Relaxed structures from a DFT study of amorphous Ir65B35; melt-quenched

They can include metastable forms, forms that only their symmetry keeps from distorting, and reference structures, such as a clean host or a free molecule. Many lattices were held, and may come from another functional. Learned potentials proposed many of the starting structures, and made any amorphous part.

A cell of the glass (49 B and 91 Ir atoms), relaxed in PBEsol with its volume free:
140
Lattice="11.8961 0 0 0 11.8961 0 0 0 11.8961" pbc="T T T"
Ir 4.578 0.442 0.081
Ir 3.131 7.087 0.08
Ir 8.467 0.172 0.193
Ir 10.335 2.263 0.202
B 4.892 10.26 0.298
Ir 11.825 11.714 0.282
Ir 9.719 6.044 0.421
Ir 6.926 6.071 0.367
Ir 10.041 9.798 0.469
Ir 4.444 3.258 0.661
Ir 6.392 8.775 0.679
B 3.13 1.678 1.142
Ir 8.255 3.812 1.057
Ir 2.85 9.575 1.089
Ir 11.817 4.514 1.295
B 1.491 6.129 1.347
Ir 1.048 2.014 1.358
B 10.212 7.904 1.384
Ir 6.447 1.867 1.458
B 5.227 6.25 1.63
B 1.061 10.447 1.589
Ir 0.413 8.281 1.729
B 10.058 3.348 2.047
Ir 3.421 5.262 2.106
B 8.42 5.963 2.055
B 9.108 11.026 2.079
B 0.674 0.198 2.376
Ir 5.065 10.533 2.361
Ir 2.751 0.082 2.479
Ir 9.04 1.445 2.453
Ir 4.274 7.908 2.521
Ir 6.002 4.395 2.556
Ir 8.835 8.972 2.744
B 6.744 9.257 2.703
Ir 6.847 7.071 2.946
Ir 11.137 10.608 2.921
Ir 3.152 2.695 3.048
B 7.767 3.106 3.016
B 0.749 3.235 2.982
Ir 10.292 6.611 3.019
B 2.306 7.703 3.156
B 7.192 1.442 3.501
Ir 1.101 6.011 3.459
Ir 11.409 1.459 3.609
Ir 1.707 9.628 3.595
Ir 5.185 0.931 3.73
Ir 7.426 11.17 3.733
B 9.587 11.703 3.768
B 4.941 3.181 3.914
Ir 10.871 4.087 3.856
Ir 8.31 4.916 3.914
B 3.026 4.828 4.097
Ir 4.818 5.952 4.404
Ir 11.253 8.595 4.588
Ir 5.902 9.144 4.626
B 1.3 7.714 4.836
Ir 3.709 10.817 4.805
Ir 1.979 0.933 4.916
Ir 1.449 3.627 4.945
B 8.06 9.389 4.872
Ir 6.756 2.942 4.972
Ir 8.744 7.49 5.003
Ir 8.937 1.163 5.185
Ir 3.579 8.193 5.198
B 6.202 0.113 5.424
Ir 11.111 6.163 5.521
B 11.882 0.888 5.556
B 9.57 4.717 5.591
Ir 10.764 11.026 5.584
Ir 4.123 3.745 5.84
Ir 2.473 5.943 5.927
B 5.451 7.305 5.957
Ir 10.951 2.688 6.067
Ir 6.724 5.489 6.175
Ir 1.511 9.459 6.249
B 0.931 11.432 6.223
Ir 4.394 1.086 6.297
B 2.595 2.392 6.326
B 0.682 4.926 6.427
Ir 8.278 10.651 6.496
B 3.515 9.914 6.822
Ir 8.53 3.48 6.938
Ir 5.615 10.655 6.934
Ir 7.126 8.211 6.952
Ir 7.071 1.074 7.106
Ir 10.196 8.686 7.098
Ir 8.944 6.228 7.336
Ir 1.11 1.437 7.506
Ir 0.631 7.04 7.56
Ir 9.754 0.963 7.719
Ir 4.508 5.689 7.734
B 2.819 7.159 7.684
Ir 4.594 8.328 7.736
Ir 5.95 3.397 7.794
Ir 11.042 4.696 7.812
B 9.83 10.687 8.005
Ir 0.035 10.752 8.103
B 11.235 2.6 8.244
Ir 3.363 11.526 8.252
Ir 3.472 2.452 8.435
B 11.872 8.718 8.578
B 6.759 11.23 8.591
B 7.691 3.966 8.768
Ir 2.25 8.942 8.813
B 8.179 7.465 8.918
Ir 8.237 9.674 8.94
B 3.468 4.445 9.075
B 6.166 5.048 9.2
Ir 5.541 1.009 9.347
Ir 1.251 3.762 9.252
Ir 10.49 7.186 9.339
B 1.876 0.754 9.38
B 0.338 5.773 9.361
Ir 6.133 7.148 9.539
Ir 9.237 2.807 9.569
Ir 2.373 6.228 9.561
Ir 11.855 1.605 10.019
Ir 8.292 5.485 9.987
B 4.377 11.204 10.044
Ir 10.049 11.447 10.02
B 0.365 11.436 10.101
B 4.374 3.042 10.327
Ir 10.889 4.565 10.519
Ir 4.348 9.028 10.532
Ir 6.607 3.177 10.585
Ir 0.137 9.263 10.601
Ir 6.486 10.801 10.74
Ir 4.685 5.172 10.787
Ir 2.369 11.05 10.787
Ir 2.523 2.009 10.977
Ir 8.363 8.02 11.031
B 2.151 8.751 11.038
B 8.516 10.203 10.972
B 6.62 1.025 11.301
B 8.295 2.159 11.395
B 0.528 3.186 11.4
B 10.494 7.909 11.353
Ir 0.393 6.656 11.479
B 5.238 7.272 11.549
Ir 2.219 4.558 11.739

A cell of the glass (49 B and 91 Ir atoms), relaxed in PBEsol with its volume free:
140
Lattice="11.8946 0 0 0 11.8946 0 0 0 11.8946" pbc="T T T"
Ir 0.835 11.702 0.002
B 3.596 6.184 0.065
Ir 6.167 8.569 0.219
B 4.114 9.287 0.178
Ir 9.943 0.799 0.355
Ir 10.04 5.791 0.408
Ir 5.329 11.055 0.449
Ir 9.014 8.448 0.515
Ir 7.306 6.224 0.633
B 0.948 4.196 0.837
B 8.812 10.682 0.928
Ir 10.928 3.264 0.96
Ir 10.845 10.291 0.987
B 8.471 2.16 1.082
Ir 5.102 4.898 1.117
Ir 1.851 6.08 1.191
Ir 11.672 7.756 1.157
Ir 1.585 2.152 1.252
Ir 2.919 11.33 1.538
Ir 7.478 0.157 1.688
Ir 4.025 7.621 1.721
Ir 5.232 2.302 2.005
Ir 7.525 3.913 1.963
B 7.646 7.843 2.114
B 3.308 1.347 2.306
B 4.116 9.754 2.309
Ir 11.814 0.41 2.507
Ir 11.582 5.327 2.496
Ir 1.078 9.727 2.499
Ir 3.045 3.917 2.634
B 7.979 5.976 2.67
B 7.201 2.036 2.828
Ir 9.546 1.94 2.925
Ir 9.67 7.218 2.865
Ir 8.732 9.791 2.914
Ir 6.069 8.944 2.985
Ir 5.244 11.612 2.965
B 2.877 5.986 3.108
B 10.957 10.403 3.074
B 11.205 3.298 3.217
Ir 1.266 7.309 3.421
Ir 4.926 5.558 3.639
B 7.017 10.685 3.833
Ir 1.147 2.315 3.912
Ir 9.514 4.651 3.914
B 7.342 4.851 3.972
Ir 3.265 8.993 4.1
Ir 2.125 11.585 4.083
Ir 3.956 1.614 4.298
B 5.089 7.57 4.329
Ir 7.566 0.781 4.357
Ir 6.188 3.195 4.482
Ir 1.289 4.813 4.453
Ir 7.135 6.891 4.478
B 1.212 9.634 4.54
Ir 10.773 9.034 4.591
Ir 10.144 11.717 4.631
B 0.202 0.632 4.76
Ir 11.133 6.428 4.899
Ir 10.711 2.681 5.322
Ir 3.61 3.895 5.306
Ir 5.389 10.32 5.266
Ir 3.1 6.53 5.353
B 9.066 1.474 5.642
Ir 8.118 9.283 5.555
B 3.965 11.863 5.636
Ir 7.992 4.686 6.046
B 10.198 4.741 6.021
Ir 0.981 8.236 6.036
B 7.312 2.441 6.058
Ir 0.387 10.876 6.127
B 2.269 0.14 6.345
B 10.038 10.165 6.312
B 1.624 3.673 6.371
Ir 5.412 5.371 6.409
Ir 5.958 0.731 6.534
Ir 4.937 8.035 6.466
Ir 0.792 1.755 6.671
B 6.919 10.604 6.68
Ir 0.862 5.754 6.83
Ir 2.928 10.013 6.779
Ir 3.473 1.805 6.894
Ir 8.702 11.716 7.011
Ir 7.504 7.088 7.135
B 9.248 8.372 7.075
Ir 8.964 2.508 7.436
Ir 10.167 6.477 7.389
Ir 11.222 3.851 7.79
Ir 3.033 4.704 7.8
Ir 2.832 7.416 7.932
Ir 11.071 9.083 7.858
Ir 6.41 3.075 7.961
Ir 5.26 10.272 8.004
B 5.443 6.627 8.114
B 1.355 8.893 8.056
B 5.034 1.429 8.306
B 6.044 8.408 8.348
B 5.165 4.703 8.439
B 6.902 11.557 8.362
Ir 1.953 0.121 8.482
Ir 7.91 9.469 8.51
Ir 10.912 11.689 8.501
B 0.296 1.526 8.669
Ir 8.489 4.941 8.796
B 1.076 5.097 8.768
B 2.882 9.846 8.861
Ir 0.449 7.094 9.323
Ir 8.101 0.979 9.433
Ir 4.117 2.959 9.498
B 3.502 0.904 9.625
B 7.576 2.955 9.709
B 2.168 3.994 9.656
B 10.229 4.125 9.666
Ir 0.837 9.965 9.808
Ir 4.206 6.019 9.883
Ir 6.785 7.087 9.865
Ir 9.571 7.2 9.902
Ir 4.276 8.659 9.929
Ir 5.539 0.224 9.951
Ir 10.664 2.078 9.962
B 2.48 7.28 10.066
Ir 10.145 9.815 10.244
B 9.706 0.002 10.31
Ir 1.599 2.042 10.325
Ir 6.254 4.397 10.521
B 8.022 8.717 10.536
Ir 0.169 4.634 10.601
B 8.373 5.733 10.797
Ir 3.145 10.927 10.756
B 11.405 6.755 11.142
Ir 7.684 10.737 11.056
Ir 8.781 3.698 11.325
B 11.865 9.101 11.466
B 11.858 1.694 11.713
Ir 6.804 1.958 11.678
Ir 2.903 4.109 11.667
B 5.334 6.657 11.695
Ir 2.149 8.45 11.726
Ir 3.764 1.427 11.843
B 5.032 3.126 11.819

A cell of the glass (49 B and 91 Ir atoms), relaxed in PBEsol with its volume free:
140
Lattice="11.8916 0 0 0 11.8916 0 0 0 11.8916" pbc="T T T"
B 9.168 4.224 0.099
Ir 11.39 5.489 0.171
Ir 1.97 9.042 0.199
Ir 7.693 9.046 0.19
Ir 6.991 4.155 0.4
Ir 8.661 6.398 0.375
B 9.655 8.369 0.413
Ir 11.162 0.004 0.641
Ir 6.349 1.545 0.592
Ir 10.806 2.768 0.614
B 4.286 7.164 0.563
B 0.127 10.009 0.729
Ir 1.451 1.991 0.756
B 3.303 3.037 0.78
Ir 3.037 11.6 0.822
Ir 4.426 5.073 1.223
B 0.498 4.032 1.349
Ir 1.936 6.543 1.259
Ir 11.489 8.02 1.329
Ir 6.321 7.085 1.357
Ir 4.541 9.236 1.363
B 4.961 0.027 1.666
Ir 8.939 1.053 1.731
Ir 9.657 10.046 1.696
B 5.669 3.317 1.793
Ir 9.318 4.403 2.145
B 6.711 8.988 2.134
Ir 6.895 11.148 2.086
B 11.053 1.391 2.206
B 9.871 6.491 2.173
Ir 4.072 1.833 2.387
Ir 2.319 4.095 2.475
Ir 1.166 9.873 2.583
Ir 11.77 5.562 2.799
Ir 1.181 0.598 2.903
B 3.038 9.047 2.898
Ir 3.992 7.133 2.967
Ir 6.724 2.015 3.139
Ir 11.741 2.956 3.36
B 7.734 3.97 3.405
Ir 3.54 11.094 3.418
Ir 8.041 6.248 3.467
B 2.154 2.285 3.579
Ir 5.752 4.597 3.646
B 5.989 6.782 3.576
B 8.431 0.577 3.739
Ir 8.118 8.998 3.735
Ir 10.531 0.079 3.781
Ir 1.393 7.428 3.769
B 9.95 9.974 3.781
B 2.844 5.572 3.878
Ir 10.522 7.849 3.861
Ir 5.532 9.31 4.03
Ir 9.148 2.631 4.189
B 5.117 2.143 4.393
B 0.323 9.155 4.446
Ir 7.226 11.19 4.836
B 5.172 11.284 4.763
Ir 3.478 3.397 4.853
Ir 10.413 5.056 5.039
B 8.822 7.475 5.073
Ir 3.187 8.866 5.102
Ir 1.329 10.948 5.073
B 11.766 6.737 5.184
Ir 1.354 5.147 5.324
Ir 4.18 6.061 5.435
Ir 1.185 1.749 5.453
B 11.769 3.5 5.462
Ir 6.646 7.256 5.574
B 11.448 0.237 5.736
Ir 3.955 0.865 5.659
Ir 7.653 4.485 5.661
Ir 10.729 10.061 5.745
Ir 6.748 1.794 5.826
B 5.501 4.442 5.821
Ir 9.218 0.541 6.033
B 4.907 8.236 6.143
B 8.751 2.656 6.297
Ir 0.931 8.327 6.402
Ir 8.301 9.282 6.631
B 2.714 11.231 6.649
Ir 4.725 10.357 6.73
B 2.706 3.055 6.806
Ir 8.956 6.602 6.919
B 1.803 6.222 7.058
Ir 11.522 6.125 7.241
B 5.238 0.794 7.283
Ir 4.828 3.015 7.255
B 2.736 9.421 7.25
Ir 0.691 3.487 7.449
Ir 9.732 4.162 7.493
Ir 7.053 11.61 7.483
Ir 11.436 1.118 7.608
Ir 3.364 7.402 7.612
Ir 5.679 5.548 7.716
Ir 2.253 1.14 7.845
Ir 10.597 8.504 7.797
Ir 0.993 10.619 7.826
B 7.781 4.928 7.936
B 6.696 1.923 8.004
Ir 6.054 8.239 8.033
Ir 8.869 1.772 8.339
Ir 9.759 10.977 8.284
B 8.347 8.233 8.526
B 11.385 4.525 8.964
B 5.085 9.785 9.001
Ir 4.47 11.747 9.035
Ir 2.896 3.412 9.057
Ir 1.424 5.546 9.08
B 4.762 4.289 9.172
B 4.68 6.943 9.207
Ir 6.837 3.56 9.301
B 2.318 11.45 9.307
Ir 7.61 6.443 9.381
B 10.237 2.942 9.52
Ir 2.894 9.403 9.464
B 11.015 9.679 9.544
Ir 7.42 10.025 9.529
Ir 0.576 8.08 9.692
Ir 6.859 0.85 9.894
Ir 10.575 0.812 10.114
Ir 9.67 5.032 10.098
B 11.472 6.252 10.086
Ir 0.432 2.929 10.153
Ir 9.745 7.858 10.237
B 9.392 10.041 10.231
Ir 2.693 1.218 10.516
Ir 0.663 10.79 10.504
B 4.927 1.152 10.723
Ir 5.475 5.715 10.722
Ir 3.037 6.943 10.662
Ir 5.307 8.499 10.704
B 0.584 0.954 11.022
Ir 8.634 2.456 10.973
Ir 4.636 3.206 11.104
B 3.743 9.983 11.382
B 0.731 7.18 11.541
Ir 5.541 11.094 11.488
Ir 8.627 11.504 11.49
Ir 2.128 4.477 11.56
